Relaxed surfaces of NaNbS6 (Cc)

Miller indices refer to the conventional cell with roughly a = 7.4 Å, b = 12.6 Å, c = 7.2 Å, beta = 97.2°. A slab's termination, or an adsorbate's site, needn't be the most stable one. Unless it was free, the lattice is the bulk crystal's, which may come from another functional.

A (010) slab (4 Na, 4 Nb and 24 S atoms), relaxed in r2SCAN+rVV10:
32
Lattice="7.1996 0 0 0.9315 7.3684 0 0 0 26.0714" pbc="T T F"
S 1.577 2.932 7.373
Na 0.091 0.065 8.052
S 5.42 2.228 8.086
S 7.605 4.446 8.109
S 4.133 4.873 8.44
S 4.025 1.854 9.547
S 2.974 6.165 9.547
Nb 2.238 3.736 9.682
Nb 5.826 3.729 10.043
S 0.432 1.87 10.249
S 6.516 6.174 10.261
S 7.73 4.862 11.268
S 4.021 4.442 11.647
S 1.851 2.286 11.676
Na 3.62 0.016 12.032
S 5.21 2.924 12.362
S 2.076 6.608 13.71
Na 0.486 3.7 14.039
S 7.155 0.758 14.424
S 5.916 5.97 14.395
S 3.664 1.178 14.804
S 2.451 2.49 15.81
S 4.498 5.554 15.823
Nb 1.761 0.045 16.028
Nb 5.372 0.052 16.389
S 6.108 2.481 16.524
S 0.891 5.538 16.524
S 7.267 1.188 17.631
S 3.54 0.762 17.962
Na 4.156 3.749 18.02
S 2.286 5.912 17.986
S 5.643 6.617 18.698

A (110) slab (4 Na, 4 Nb and 24 S atoms), relaxed in r2SCAN+rVV10 with the first 11 atoms held:
32
Lattice="7.1996 0 0 0.4658 7.2938 0 0 0 25.6467" pbc="T T F"
S 4.038 0.636 11.148
S 0.438 1.243 11.503
S 5.216 3.614 11.662
S 1.839 2.702 11.877
Na 0.48 5.466 11.851
S 2.468 6.385 13.769
Na 3.614 1.836 13.996
S 6.068 7.007 14.134
S 3.663 4.832 14.379
S 7.16 4.283 14.558
S 1.151 2.908 15.518
S 2.914 2.843 7.424
S 6.522 3.504 7.82
Na 4.405 5.553 7.901
S 4.143 1.297 7.978
S 0.426 0.78 8.161
S 2.038 6.659 9.128
S 0.533 3.687 9.463
Nb 2.237 1.752 9.606
Nb 5.844 2.053 9.785
S 4.002 3.758 10.011
S 5.918 6.902 10.059
S 7.274 7.209 15.774
Nb 1.779 5.312 15.988
Nb 5.361 5.622 16.155
S 3.086 0.071 16.328
S 4.942 3.185 16.395
S 3.589 4.234 17.544
Na 6.865 1.761 17.858
S 7.163 4.815 17.868
S 4.746 7.24 17.993
S 1.377 6.256 18.266

A (100) slab (6 Na, 6 Nb and 36 S atoms), relaxed in r2SCAN+rVV10 with the first 22 atoms held:
48
Lattice="7.1996 0 0 0 12.59 0 0 0 26.5137" pbc="T T F"
S 5.602 0.361 11.094
S 2.002 12.229 11.094
S 4.973 4.495 11.321
S 1.374 8.095 11.321
S 3.572 5.943 11.735
S 7.172 6.647 11.735
S 6.797 1.393 12.405
S 3.197 11.197 12.405
S 3.095 1.776 12.836
S 6.694 10.814 12.836
Nb 4.908 0.173 13.539
Nb 1.308 12.417 13.539
Na 6.748 4.172 13.587
Na 3.149 8.418 13.587
S 4.285 2.478 14.359
S 0.685 10.112 14.359
S 1.537 5.934 14.778
S 5.136 6.656 14.778
S 0.908 1.8 15.006
S 4.508 10.79 15.006
S 6.706 0.352 15.42
S 3.107 12.238 15.42
S 2.441 5.904 7.438
S 6.041 6.686 7.438
S 3.692 4.885 8.683
S 0.093 7.705 8.683
S 7.137 4.574 9.086
S 3.538 8.016 9.086
Nb 1.782 6.114 9.835
Nb 5.381 6.476 9.835
Na 3.471 2.339 10.082
Na 7.071 10.251 10.082
S 1.089 3.804 10.635
S 4.689 8.786 10.635
S 2.755 4.938 16.088
S 6.355 7.652 16.088
S 6.246 4.509 16.508
S 2.647 8.081 16.508
Na 2.743 2.383 17.066
Na 6.342 10.207 17.066
Nb 0.857 6.121 17.243
Nb 4.457 6.469 17.243
S 0.232 3.785 18.023
S 3.832 8.805 18.023
S 4.042 4.494 18.707
S 0.442 8.096 18.707
S 2.68 5.984 19.11
S 6.279 6.606 19.11

A (130) slab (6 Na, 6 Nb and 36 S atoms), relaxed in r2SCAN+rVV10 with the first 22 atoms held:
48
Lattice="7.1996 0 0 1.3973 12.7195 0 0 0 26.564" pbc="T T F"
S 0.426 2.981 11.057
S 1.617 1.311 11.2
S 4.129 3.546 11.177
S 2.934 5.196 11.424
S 2.771 9.269 11.591
S 6.148 10.166 11.861
S 5.439 1.085 12.109
S 6.534 5.553 12.051
Nb 2.239 3.164 12.798
Na 4.546 7.46 12.993
Na 1.412 11.676 12.951
Nb 5.839 3.335 13.099
S 4.038 1.442 13.573
S 7.728 4.925 13.597
S 4.026 4.74 14.144
S 0.438 1.79 14.184
S 8.092 9.298 14.703
S 2.082 7.627 14.847
S 4.594 9.863 14.823
S 3.4 11.513 15.071
S 1.839 2.867 15.238
S 5.216 3.764 15.507
S 1.303 9.365 7.44
S 5.014 9.926 7.507
S 2.466 7.675 7.561
S 3.811 11.563 7.809
S 7.417 11.928 8.426
S 6.311 7.442 8.492
Nb 3.126 9.535 9.14
Na 1.126 5.699 9.367
Na 3.943 0.878 9.479
Nb 6.729 9.708 9.453
S 4.922 7.832 9.957
S 1.426 11.305 9.96
S 4.905 11.099 10.511
S 1.319 8.194 10.61
S 7.072 11.86 15.683
S 5.868 7.445 15.755
Na 3.654 0.856 16.391
Na 0.67 5.62 16.357
Nb 2.704 9.485 16.47
Nb 6.303 9.686 16.771
S 4.514 7.792 17.282
S 8.232 11.258 17.285
S 4.469 11.096 17.757
S 0.898 8.121 17.854
S 2.334 9.149 18.889
S 5.685 10.216 19.133
